Relaxed point defects in NiSb23O37H5 (P1)

Each is one defect in a periodic cell, named by the atoms that it adds and removes. Nearby atoms may have rearranged, and its site needn't be the most stable one. Unless it was free, the lattice is the bulk crystal's, which may come from another functional.

One interstitial Sb atom (H10Ni2O74Sb47, charge -1), loosely relaxed in r2SCAN+rVV10:
133
Lattice="-7.7461 -11.082 -0.0222 3.8555 -5.5059 11.7497 -7.7733 11.1014 0.0639" pbc="T T T"
Sb -5.636 -4.229 0.015
O -3.791 -4.999 0.056
O -3.902 -0.807 0.076
Sb -6.012 1.209 0.056
H -10.869 -0.755 0.501
H -3.111 -1.036 0.607
H -12.696 -1.838 0.709
H -5.047 -2.015 0.946
O -12.913 -2.723 1.087
O -1.473 -0.044 1.346
O -9.373 0.145 1.349
O -9.81 3.062 1.297
O -5.188 -2.875 1.404
O -10.197 -2.844 1.353
O -6.477 -0.118 1.44
O -14.08 -0.007 1.447
Sb -6.953 5.464 1.375
O -2.318 -2.971 1.468
H -11.181 -2.866 1.469
H -3.276 -3.005 1.687
Sb -8.067 -1.266 1.746
Sb -0.027 -1.337 1.722
Sb -7.847 -6.993 2.121
Sb -3.987 -6.898 2.085
Sb -3.904 4.12 2.273
H -12.703 -0.74 2.391
H -5.15 -0.738 2.44
O -9.337 -8.296 2.465
O -6.403 -8.295 2.461
O -10.25 -5.605 2.529
O -5.381 -5.462 2.501
O -2.401 -5.792 2.616
O -6.485 2.585 2.667
Sb -8.335 3.544 2.685
O -5.36 5.465 2.773
H -11.988 -1.935 3.125
H -4.269 -1.851 3.119
O -12.149 -0.971 3.164
O -4.526 -0.909 3.178
O -7.757 -10.408 3.888
Sb -5.934 -9.581 3.911
O -7.86 -6.209 3.944
O -3.856 -7.688 3.975
Sb -1.98 -4.422 4.015
Sb -9.853 -4.337 4.012
Sb -5.644 -4.223 4.017
O -3.791 -3.562 3.95
O -11.675 -3.546 4
Sb -1.843 1.425 3.954
O -3.949 3.403 4.121
O -7.736 0.567 4.25
Sb -5.917 1.472 4.191
Sb -5.763 6.838 4.239
Sb -9.519 1.494 4.263
O -7.894 4.858 4.318
O -6.283 -8.251 5.344
O -9.193 -8.359 5.403
O -10.222 -5.603 5.503
O -5.367 -5.585 5.465
O -2.481 -5.602 5.555
O -6.332 2.816 5.621
O -5.38 5.511 5.665
Sb -7.76 -7.009 5.772
Sb -3.936 -6.915 5.811
O -9.224 2.732 5.812
Sb -3.921 4.194 5.939
Sb 0.038 -1.206 6.012
Sb -11.601 -1.439 6.077
Sb -3.798 -1.416 6.068
Sb -7.722 -1.179 6.072
Sb -7.77 4.098 6.12
O -6.213 -10.993 6.316
O -13.095 -2.765 6.388
O -10.154 -2.77 6.425
O -5.282 -2.721 6.371
O -2.321 -2.72 6.41
O -1.451 0.092 6.35
O -9.232 0.077 6.509
O -6.253 0.088 6.534
O -7.661 -8.899 7.676
Sb -1.775 1.486 7.716
Sb -5.838 -9.698 7.774
Ni -3.846 -8.299 7.847
O 0.066 -1.938 7.847
O -3.873 -11.814 7.851
Sb -1.811 -9.699 7.881
O -11.637 -4.753 7.947
O -3.838 -4.725 7.928
Sb -9.794 -4.006 7.937
Sb -5.663 -3.982 7.862
Sb -2.009 -4.006 7.886
Sb 2.049 -4.012 7.891
O -7.738 -1.982 7.907
O -3.834 -0.665 7.9
Ni -3.868 2.81 7.929
Sb -5.873 1.377 7.972
O -7.723 2.128 8.026
O -6.209 -10.964 9.245
O -1.382 0.223 9.212
O -5.325 -13.813 9.345
O -5.324 -2.672 9.322
O -10.125 -2.695 9.4
O -2.298 -2.683 9.356
O -9.222 0.076 9.396
O -6.257 0.098 9.437
Sb -3.843 -12.522 9.683
Sb -3.814 -1.442 9.725
Sb -7.742 -1.233 9.73
Sb 0.014 -1.127 9.663
Sb -7.441 -6.733 9.755
O -9.046 -7.953 9.924
Sb -3.874 -6.878 9.855
Sb -3.867 4.351 9.864
Sb -0.025 -7.057 9.953
O -6.249 -8.269 10.142
O -5.371 -5.661 10.154
O 2.388 -5.524 10.199
O -2.394 -5.616 10.3
O -10.209 -5.409 10.257
O -1.445 -8.377 10.358
O -6.31 2.789 10.393
Sb -1.762 1.727 11.232
O -7.762 -10.307 11.539
Sb -5.908 -9.582 11.586
O -3.913 -3.458 11.608
O -3.883 -14.48 11.719
O -4.007 -7.659 11.698
O -7.796 -6.177 11.657
Sb 2.064 -4.205 11.679
Sb -5.825 -3.963 11.665
Sb -5.888 1.403 11.732
O -3.875 3.534 11.674
Sb -9.835 -4.19 11.783

One interstitial Sb atom (H10Ni2O74Sb47, charge -3), loosely relaxed in r2SCAN+rVV10:
133
Lattice="-7.7461 -11.082 -0.0222 3.8555 -5.5059 11.7497 -7.7733 11.1014 0.0639" pbc="T T T"
O -8.604 -0.753 0.03
O -3.975 -0.799 0.046
Sb -6.05 1.097 0.076
H -11.285 -0.961 0.493
H -3.148 -0.958 0.549
H -12.914 -2 0.858
H -5.052 -2.026 0.89
O -12.823 -2.888 1.257
O -5.169 -2.904 1.316
O -1.561 0.034 1.298
O -9.916 -3.113 1.379
O -2.372 -2.846 1.401
O -14.139 -0.112 1.437
H -10.886 -2.991 1.508
H -3.334 -2.943 1.603
O -6.514 -0.022 1.64
Sb -0.204 -1.308 1.731
Sb -8.031 -1.393 1.885
Sb -7.677 -6.986 2.125
Sb -3.748 -6.809 2.239
Sb -3.848 4.234 2.208
Sb -7.827 4.171 2.331
O -9.144 -8.301 2.431
Sb -10.446 -0.165 2.446
O -6.22 -8.271 2.487
O -5.238 -5.508 2.541
O -5.269 5.584 2.5
O -10.105 -5.628 2.591
O -2.303 -5.483 2.582
H -5.323 -0.729 2.583
O -6.356 2.888 2.637
H -13.364 -0.861 2.78
O -9.265 2.973 2.874
H -4.396 -1.869 3.209
O -4.82 -1.008 3.389
H -12.448 -1.862 3.478
O -13.287 -1.368 3.623
O -7.681 -10.353 3.905
O -7.661 -6.175 3.943
O -11.571 -3.481 3.948
O -3.813 -3.436 3.944
Sb -5.846 -9.531 3.991
Sb -9.756 -4.24 3.963
Sb -5.628 -4.233 4.013
Sb -1.983 -4.144 4.007
Sb -1.761 1.521 3.952
Sb -5.657 6.829 4
O -3.834 -7.472 4.11
Sb -5.987 1.635 4.136
O -3.846 3.474 4.061
O -7.627 5.092 4.11
O -7.823 0.949 4.352
Sb -9.7 1.745 4.442
O -9.17 -8.229 5.36
O -6.302 -8.28 5.456
O -10.081 -5.518 5.496
O -5.271 -5.505 5.512
O -2.345 -5.359 5.542
O -5.198 5.595 5.504
O -6.198 2.992 5.603
Sb -7.72 -6.939 5.775
O -9.093 3.211 5.789
Sb -3.74 -6.716 5.944
Sb -3.79 4.254 5.874
Sb 0.06 -1.169 5.992
Sb -7.69 -1.025 6.034
Sb -7.558 4.384 5.993
Sb -11.518 -1.333 6.061
Sb -3.819 -1.325 6.094
O -6.177 -10.959 6.287
O -10.074 -2.68 6.382
O -13.018 -2.631 6.373
O -5.259 -2.647 6.351
O -2.299 -2.629 6.395
O -1.369 0.166 6.419
O -6.159 0.189 6.489
O -9.161 0.197 6.575
Sb -5.811 -9.658 7.719
O -7.681 -8.926 7.837
Ni -3.841 -8.253 7.847
O -3.824 -4.701 7.779
Sb -9.731 -3.968 7.846
Sb -5.685 -4.015 7.819
Sb -2.003 -3.978 7.82
Sb 2.134 -3.923 7.803
O -7.686 -1.873 7.845
O 0.123 -1.936 7.822
O -3.809 -11.75 7.856
O -11.571 -4.687 7.861
Sb -1.798 1.396 7.91
Sb -5.832 1.479 7.941
Ni -3.806 2.856 7.899
Sb -1.759 -9.589 7.96
O -3.786 -0.637 7.965
O -7.666 2.235 7.984
O -6.197 -10.931 9.195
O -5.226 -13.788 9.324
O -5.337 -2.679 9.265
O -1.414 0.057 9.308
O -2.349 -2.764 9.36
O -10.036 -2.697 9.354
O -9.207 0.09 9.379
O -6.216 0.178 9.386
Sb -3.717 -12.505 9.665
Sb -7.728 -7.106 9.668
O -5.623 -5.519 9.685
Sb -3.827 -1.506 9.749
Sb -7.672 -1.181 9.688
Sb 0.12 -1.169 9.659
Sb -0.067 -7.017 9.909
Sb -3.951 4.275 9.893
Sb -4.092 -7.009 9.992
O -1.352 -8.473 10.232
O -9.163 -8.436 10.155
O -10.243 -5.524 10.225
O 2.389 -5.496 10.187
O -6.219 -8.25 10.301
O -2.468 -5.794 10.405
O -6.272 2.894 10.352
O -3.815 -8.592 11.35
Sb -5.66 -9.767 11.534
O -7.981 -6.221 11.452
Sb -5.788 -4.444 11.526
O -7.66 -10.524 11.631
Sb 2.135 -4.102 11.611
Sb -1.72 1.328 11.646
O -3.765 -14.533 11.696
O 0.123 -10.466 11.731
Sb -1.848 -9.755 11.689
O -3.99 -3.561 11.686
Sb -5.88 1.47 11.697
O -3.927 3.503 11.72
Sb -9.748 -4.357 11.761

One interstitial Sb atom (H10Ni2O74Sb47, charge +2, atomic moments summing to 0.6 μB), loosely relaxed in r2SCAN+rVV10:
133
Lattice="-7.7461 -11.082 -0.0222 3.8555 -5.5059 11.7497 -7.7733 11.1014 0.0639" pbc="T T T"
O -3.88 -0.894 0.039
O -3.77 -4.812 0.086
Sb -9.607 1.118 0.088
O -7.823 1.96 0.065
H -11.05 -1.44 0.405
H -3.077 -1.178 0.53
H -12.95 -2.032 0.715
H -4.858 -1.954 0.779
O -10.383 -2.804 1.219
O -5.432 -2.666 1.211
O -13.129 -2.829 1.262
O -2.235 -2.73 1.363
O -14.086 0.018 1.361
O -1.419 0.045 1.37
O -9.147 -0.292 1.482
O -6.259 -0.012 1.472
H -11.227 -3.176 1.552
Sb -7.323 -1.622 1.649
Sb -0.147 -1.364 1.751
H -13.215 -0.247 1.783
H -2.947 -3.002 1.977
Sb -7.724 -6.952 2.146
Sb -3.833 -6.765 2.211
Sb -7.82 4.122 2.248
Sb -3.889 4.26 2.198
H -4.638 -0.593 2.334
O -9.18 -8.28 2.42
O -6.248 -8.234 2.498
O -10.147 -5.541 2.512
O -5.297 -5.466 2.544
H -12.35 -1.779 2.497
O -5.332 5.593 2.526
O -2.324 -5.51 2.577
O -9.27 2.809 2.623
O -6.346 2.837 2.562
O -12.022 -0.867 2.658
H -4.022 -1.797 3.146
Sb -10.093 -1.063 3.142
O -4.088 -0.825 3.103
O -7.718 -10.357 3.94
O -3.742 -3.458 3.867
Sb -1.809 1.517 3.927
Sb -5.915 -9.511 3.991
O -7.777 -6.161 3.976
Sb -9.729 -4.342 4.036
Sb -5.591 -4.184 4.034
O -11.549 -3.503 3.954
O -3.87 3.49 4.041
Sb -5.637 6.846 4.039
O -3.822 -7.513 4.067
Sb -1.933 -4.297 4.11
Sb -5.99 1.565 4.053
O -7.777 4.964 4.071
O -7.847 0.85 4.169
Sb -9.654 1.73 4.256
O -9.203 -8.279 5.387
O -6.284 -8.223 5.441
O -5.285 -5.468 5.523
O -6.248 2.9 5.517
O -5.306 5.552 5.522
O -10.167 -5.562 5.552
O -2.411 -5.48 5.617
O -9.154 3.004 5.687
Sb -7.783 -6.972 5.804
Sb -3.869 -6.799 5.907
Sb -7.63 4.248 5.938
Sb -3.886 4.201 5.877
Sb 0.012 -1.158 6.044
Sb -11.647 -1.377 6.145
Sb -3.837 -1.364 6.122
Sb -7.765 -1.065 6.065
O -6.241 -10.969 6.423
O -13.113 -2.686 6.413
O -10.16 -2.669 6.434
O -5.309 -2.704 6.388
O -2.392 -2.709 6.441
O -1.49 0.094 6.447
O -9.244 0.203 6.514
O -6.254 0.159 6.491
O -7.762 -8.914 7.834
O -3.838 -11.78 7.913
Sb -5.902 -9.648 7.859
Sb -1.794 -9.596 7.912
Ni -3.871 -8.267 7.856
O -11.64 -4.72 7.924
Sb -9.807 -3.995 7.854
Sb -5.717 -3.971 7.859
Sb -2.055 -3.998 7.904
Sb 2.053 -3.987 7.853
O 0.016 -1.961 7.862
O -7.763 -1.901 7.875
Sb -5.874 1.449 7.929
Sb -1.863 1.394 7.878
Ni -3.864 2.835 7.905
O -3.893 -4.752 7.98
O -3.86 -0.668 7.978
O -7.708 2.241 7.961
O -5.352 -13.8 9.344
O -6.26 -10.95 9.337
O -2.421 -2.758 9.441
O -5.438 -2.687 9.374
O -1.459 0.121 9.358
O -9.172 0.174 9.435
O -6.246 0.165 9.407
O -10.136 -2.774 9.451
Sb -3.849 -12.552 9.721
Sb -7.687 -1.192 9.698
Sb 0.014 -1.21 9.683
Sb -7.815 -7.045 9.756
Sb -3.89 -6.797 9.797
Sb -3.911 -1.474 9.775
Sb 0.023 -6.997 9.855
Sb -3.941 4.28 9.888
O -6.331 -8.319 10.138
O -9.252 -8.344 10.23
O -1.414 -8.336 10.193
O -10.176 -5.558 10.24
O 2.39 -5.516 10.224
O -5.359 -5.575 10.292
O -2.392 -5.606 10.331
O -6.265 2.844 10.314
Sb -5.928 -9.652 11.542
Sb -1.768 -9.72 11.556
O -3.933 -7.72 11.578
O -7.767 -6.329 11.63
Sb -9.816 -4.134 11.558
Sb -1.859 1.328 11.606
O -3.841 -14.483 11.664
O -7.751 -10.461 11.711
Sb -2.116 -4.212 11.747
Sb 2.08 -4.166 11.684
Sb -5.846 1.494 11.697
O -3.951 3.498 11.718

One interstitial Sb atom (H10Ni2O74Sb47, charge +4, atomic moments summing to 0.5 μB), loosely relaxed in r2SCAN+rVV10:
133
Lattice="-7.7461 -11.082 -0.0222 3.8555 -5.5059 11.7497 -7.7733 11.1014 0.0639" pbc="T T T"
O -3.936 -0.752 0.008
Sb -5.832 1.198 0.084
Sb -9.47 1.467 0.131
O -7.62 2.099 0.063
H -3.098 -0.893 0.507
H -10.901 -0.926 0.572
H -5 -1.962 0.89
H -12.775 -1.932 0.916
O -5.083 -2.855 1.303
O -1.543 -0.035 1.286
O -12.935 -2.796 1.362
O -9.245 -0.014 1.391
O -2.513 -3.112 1.536
H -3.531 -3.023 1.541
O -10.133 -2.903 1.469
O -6.32 -0.091 1.506
O -14.093 -0.018 1.478
H -11.107 -2.908 1.627
Sb -0.08 -1.271 1.731
Sb -7.848 -1.328 1.819
Sb -7.786 -7.11 1.999
Sb -3.92 -6.978 2.016
Sb -7.736 4.073 2.07
Sb -3.874 4.234 2.2
O -5.317 -5.59 2.286
O -9.181 2.674 2.343
O -6.303 -8.337 2.438
H -12.55 -0.631 2.374
O -10.156 5.339 2.4
O -9.235 -8.346 2.46
O -10.112 -5.609 2.549
O -6.253 2.828 2.478
O -5.293 5.609 2.481
H -5.287 -0.871 2.766
O -11.845 -0.802 3.026
H -11.816 -1.769 3.152
Sb -1.91 -4.141 3.301
H -4.608 -2.11 3.487
O -5.124 -1.291 3.637
Sb -6.163 -4.602 3.74
Sb -5.942 -9.613 3.941
O -3.928 -7.728 3.866
O -7.517 -6.197 3.903
Sb -9.814 -4.236 3.945
Sb -9.567 1.429 3.879
O -7.746 4.89 3.889
O -7.787 -10.429 3.965
O -3.736 -3.582 3.973
O -11.617 -3.456 3.982
O -7.735 0.733 3.969
Sb -1.862 1.478 3.98
Sb -5.914 1.581 3.974
Sb -5.687 6.839 3.995
O -3.932 3.467 4.052
O -9.224 -8.218 5.328
O -9.348 2.999 5.269
O -6.313 -8.324 5.425
O -2.52 -5.502 5.423
O -5.236 -5.375 5.368
O -10.134 -5.523 5.451
O -6.423 2.768 5.478
O -5.364 5.507 5.469
Sb -3.452 -7.279 5.702
Sb -7.712 4.215 5.743
Sb -7.743 -7.038 5.83
Sb -3.825 -4.063 5.899
Sb -3.834 4.275 5.863
Sb -0.043 -1.09 5.976
Sb -11.618 -1.371 6.078
Sb -7.852 -1.239 6.076
Sb -4.228 -0.826 6.131
O -5.129 -2.643 6.333
O -6.268 -10.984 6.398
O -2.357 -2.834 6.412
O -13.069 -2.684 6.421
O -10.03 -2.596 6.412
O -9.174 0.193 6.423
O -1.477 0.196 6.431
O -6.158 0.008 6.52
Sb -5.922 -9.605 7.764
O -7.772 -8.816 7.795
Ni -3.839 -8.303 7.846
O -11.535 -4.724 7.831
O -3.877 -4.603 7.802
Sb 2.157 -4.024 7.833
O -3.771 -11.72 7.853
Sb -1.87 -9.744 7.884
Sb -9.718 -3.941 7.87
O -0.186 -1.951 7.875
O -7.71 -1.927 7.909
Sb -5.959 1.528 7.909
Sb -1.875 1.46 7.903
O -7.817 2.189 7.874
Ni -3.904 2.87 7.877
O -3.846 -0.525 8.034
Sb -1.499 -3.619 8.071
Sb -5.751 -4.168 8.467
O -6.264 -10.897 9.222
O -5.303 -13.795 9.289
O -10.1 -2.708 9.391
O -9.24 0.104 9.407
O -6.308 0.238 9.401
O -1.466 0.177 9.359
O -5.309 -2.581 9.513
O -2.315 -2.595 9.51
Sb -3.812 -12.523 9.662
Sb -7.73 -1.18 9.74
Sb -3.795 -1.313 9.831
Sb 0.048 -1.052 9.779
Sb -7.811 -6.961 9.903
Sb -0.079 -6.95 9.866
Sb -3.806 -6.845 9.891
Sb -3.882 4.272 9.913
O -1.52 -8.283 10.239
O 2.453 -5.491 10.162
O -5.205 -5.328 10.155
O -9.238 -8.279 10.275
O -6.289 -8.176 10.294
O -10.14 -5.558 10.298
O -2.337 -5.581 10.308
O -6.387 2.872 10.363
O 0.009 -10.492 11.642
O -7.694 -10.409 11.639
Sb -1.817 -9.677 11.639
Sb -5.862 -9.568 11.641
Sb 2.089 -4.157 11.616
Sb -5.941 1.393 11.561
O -3.83 -14.487 11.731
O -3.934 -7.606 11.711
Sb -1.802 1.446 11.726
O -3.943 3.472 11.729
O -7.824 -6.208 11.766
Sb -9.792 -4.248 11.772

One interstitial Sb atom (H10Ni2O74Sb47, charge -2, atomic moments summing to 0.6 μB), loosely relaxed in r2SCAN+rVV10:
133
Lattice="-7.7461 -11.082 -0.0222 3.8555 -5.5059 11.7497 -7.7733 11.1014 0.0639" pbc="T T T"
O -3.985 -0.807 0.043
Sb -13.617 1.153 0.048
O -8.63 -0.729 0.065
Sb -6.03 1.115 0.053
H -11.136 -1.171 0.387
H -3.152 -0.94 0.545
H -12.949 -1.975 0.897
H -5.009 -2.037 0.876
O -12.852 -2.867 1.286
O -5.152 -2.91 1.309
O -1.578 0.029 1.305
O -10.033 -3.005 1.35
O -2.368 -2.873 1.404
H -11.005 -3.047 1.524
O -14.147 -0.129 1.453
H -3.333 -2.962 1.6
O -6.485 -0.008 1.625
Sb -0.228 -1.318 1.742
Sb -7.956 -1.392 1.877
Sb -7.675 -6.974 2.131
Sb -3.755 -6.835 2.237
Sb -3.836 4.269 2.207
Sb -7.742 4.178 2.274
O -9.153 -8.275 2.442
O -6.224 -8.27 2.498
O -5.232 -5.532 2.542
O -5.284 5.596 2.51
O -10.115 -5.562 2.585
O -2.298 -5.525 2.568
H -5.277 -0.741 2.56
Sb -10.446 -0.284 2.581
O -6.274 2.894 2.596
H -13.414 -0.868 2.816
O -9.173 2.933 2.761
H -4.37 -1.883 3.208
O -4.815 -1.031 3.385
H -12.51 -1.878 3.533
O -13.347 -1.373 3.663
O -7.701 -10.343 3.913
O -7.668 -6.157 3.945
O -3.799 -3.461 3.944
Sb -5.867 -9.534 4.005
Sb -9.779 -4.202 3.989
Sb -5.621 -4.237 4
Sb -1.973 -4.184 3.992
O -11.608 -3.473 3.976
Sb -1.774 1.542 3.959
Sb -5.688 6.825 4.025
O -3.772 -7.528 4.113
Sb -5.878 1.648 4.099
O -3.844 3.512 4.064
O -7.623 5.043 4.085
O -7.718 0.933 4.251
Sb -9.536 1.759 4.336
O -9.175 -8.214 5.372
O -6.303 -8.266 5.46
O -10.096 -5.49 5.506
O -5.274 -5.524 5.487
O -2.325 -5.411 5.528
O -5.239 5.58 5.53
O -6.184 2.965 5.578
O -9.079 3.121 5.72
Sb -7.72 -6.923 5.776
Sb -3.758 -6.724 5.937
Sb -3.788 4.271 5.889
Sb 0.049 -1.173 6.006
Sb -7.693 -1.025 6.027
Sb -7.554 4.341 5.962
Sb -11.557 -1.331 6.075
Sb -3.817 -1.337 6.087
O -6.2 -10.948 6.311
O -10.095 -2.662 6.388
O -13.045 -2.638 6.397
O -5.267 -2.648 6.354
O -2.296 -2.638 6.391
O -1.383 0.168 6.422
O -6.167 0.197 6.469
O -9.16 0.262 6.494
Sb -5.825 -9.653 7.746
O -3.826 -4.706 7.748
Sb -5.683 -4.014 7.826
Sb -2.004 -3.981 7.819
Sb 2.125 -3.935 7.828
O -7.71 -1.851 7.835
O 0.104 -1.931 7.841
O -3.815 -11.737 7.869
Sb -1.763 -9.583 7.938
O -7.696 -8.914 7.865
Ni -3.84 -8.244 7.851
O -11.572 -4.684 7.879
Sb -9.737 -3.947 7.853
Sb -1.814 1.394 7.904
Sb -5.838 1.48 7.924
Ni -3.812 2.86 7.903
O -3.794 -0.643 7.956
O -7.672 2.253 7.965
O -6.203 -10.924 9.224
O -5.24 -13.784 9.338
O -5.351 -2.687 9.289
O -9.212 0.1 9.348
O -1.43 0.074 9.321
O -2.364 -2.771 9.361
O -10.05 -2.689 9.368
O -6.223 0.184 9.37
Sb -3.734 -12.498 9.676
Sb -7.759 -7.109 9.663
O -5.578 -5.456 9.702
Sb -3.833 -1.498 9.741
Sb -7.684 -1.163 9.681
Sb 0.102 -1.158 9.669
Sb -0.059 -7.023 9.903
Sb -3.934 4.276 9.907
Sb -4.094 -6.995 10.006
O -1.367 -8.462 10.22
O -9.189 -8.403 10.183
O 2.407 -5.495 10.198
O -6.219 -8.231 10.275
O -10.202 -5.548 10.264
O -6.276 2.887 10.349
O -2.486 -5.785 10.405
O -3.826 -8.529 11.398
O -7.876 -6.255 11.487
Sb -5.758 -4.433 11.51
Sb -5.698 -9.719 11.561
Sb 2.13 -4.104 11.62
O -3.768 -14.535 11.714
O -7.677 -10.483 11.653
O 0.11 -10.479 11.707
Sb -1.845 -9.747 11.676
O -3.974 -3.545 11.692
Sb -1.743 1.353 11.664
Sb -5.889 1.458 11.686
O -3.938 3.492 11.73

One interstitial O atom (H10Ni2O75Sb46, charge +2), loosely relaxed in r2SCAN+rVV10:
133
Lattice="-7.7461 -11.082 -0.0222 3.8555 -5.5059 11.7497 -7.7733 11.1014 0.0639" pbc="T T T"
Sb -5.731 7.003 0.054
H -3.16 -1.058 0.514
H -10.873 -0.974 0.451
H -5.079 -1.997 0.796
H -12.921 -1.853 1.116
O -5.233 -2.874 1.216
O -9.323 -0.04 1.205
O -10.173 -2.818 1.301
O -6.428 -0.131 1.288
O -2.417 -2.867 1.414
O -1.498 0.008 1.374
O -12.973 -2.767 1.471
O -14.073 -0.055 1.481
H -3.379 -2.97 1.601
H -11.115 -2.86 1.592
Sb -7.946 -1.356 1.643
Sb -0.08 -1.272 1.808
Sb -7.776 -6.956 2.067
Sb -3.848 -6.844 2.087
Sb -7.785 4.106 2.11
Sb -3.917 4.25 2.127
O -9.218 -8.291 2.378
O -6.306 -8.231 2.426
O -10.158 -5.551 2.434
O -2.37 -5.567 2.446
O -5.307 -5.516 2.402
H -5.259 -0.76 2.407
O -6.28 2.847 2.435
O -9.212 2.822 2.537
O -5.324 5.626 2.454
H -4.365 -1.855 3.125
O -4.83 -1.008 3.253
O -7.737 -10.357 3.896
Sb -5.935 -9.488 3.901
O -3.904 -7.613 3.933
O -7.841 -6.132 3.904
Sb -9.651 -4.371 3.908
Sb -5.661 -4.217 3.866
Sb -2.016 -4.233 3.876
O -11.572 -3.566 3.918
O -3.834 -3.466 3.859
Sb -1.827 1.493 3.879
O -7.652 4.993 3.927
H -12.133 -0.347 3.999
O -7.706 0.765 3.972
Sb -9.549 1.539 4.045
Sb -5.889 1.598 3.964
O -3.904 3.546 3.99
Sb -5.769 6.781 3.969
H -11.606 -2.57 4.119
O -11.775 -1.08 4.531
O -9.254 -8.26 5.305
O -6.341 -8.247 5.375
O -10.153 -5.522 5.431
O -5.326 -5.493 5.37
O -2.381 -5.516 5.369
O -6.266 2.915 5.414
O -9.183 2.901 5.454
O -5.309 5.606 5.488
Sb -7.818 -6.979 5.746
Sb -3.86 -6.781 5.722
Sb -7.721 4.204 5.782
Sb -3.876 4.27 5.821
Sb -7.657 -1.082 5.943
Sb -3.799 -1.401 5.962
Sb 0.027 -1.248 6.059
O -3.796 -9.98 6.205
O -5.29 -2.688 6.283
O -2.338 -2.737 6.318
O -6.132 0.157 6.34
O -5.371 -13.518 6.438
O -1.426 0.082 6.397
O -9.014 0.275 6.403
O -6.185 -11.05 6.525
O -10.381 -2.144 6.498
Sb -11.896 -0.867 6.489
Ni -3.86 -8.687 7.581
O -3.853 -4.847 7.744
Sb -5.674 -4.02 7.698
Sb -9.839 -3.618 7.714
Sb -1.593 -9.627 7.825
O -7.896 -8.928 7.796
O -11.596 -4.51 7.822
Sb -2.021 -4.052 7.768
Sb 2.085 -3.872 7.835
O -7.715 -1.898 7.77
O -3.797 -0.653 7.823
Sb -1.974 1.301 7.834
Sb -5.767 1.407 7.82
O -0.019 -2.009 7.883
O -7.572 2.28 7.88
Ni -3.845 2.883 7.863
Sb -6.095 -9.646 8.016
O -3.965 -11.576 8.307
O -5.309 -2.771 9.219
O -2.372 -2.769 9.267
O -6.154 0.114 9.26
O -1.59 0.067 9.33
O -9.066 0.168 9.318
O -5.362 -13.796 9.418
O -6.463 -10.975 9.389
O -10.076 -2.615 9.423
Sb -3.85 -1.472 9.64
Sb -7.635 -1.197 9.614
Sb -0.149 -1.263 9.707
Sb -7.887 -6.997 9.818
Sb 0.072 -7.007 9.814
Sb -3.884 -6.891 9.758
Sb -3.877 4.23 9.949
Sb -3.845 -12.638 9.981
O -6.386 -8.354 10.095
O -1.428 -8.331 10.112
O -5.348 -5.609 10.062
O -2.417 -5.64 10.138
O 2.441 -5.56 10.209
O -9.289 -8.301 10.307
O -10.121 -5.604 10.286
O -6.258 2.827 10.331
Sb -1.755 -9.721 11.531
O -3.979 -7.706 11.545
Sb -5.69 -4.223 11.503
O -3.812 -14.565 11.624
Sb -5.977 -9.659 11.591
O -3.873 -3.481 11.61
O 0.089 -10.453 11.651
O -0.062 -6.299 11.698
O -7.806 -6.239 11.666
Sb -2.087 -4.336 11.654
Sb 2.08 -4.204 11.652
Sb -5.87 1.477 11.73
O -7.808 -10.408 11.76
Sb -9.765 -4.318 11.777
O -3.923 3.467 11.785
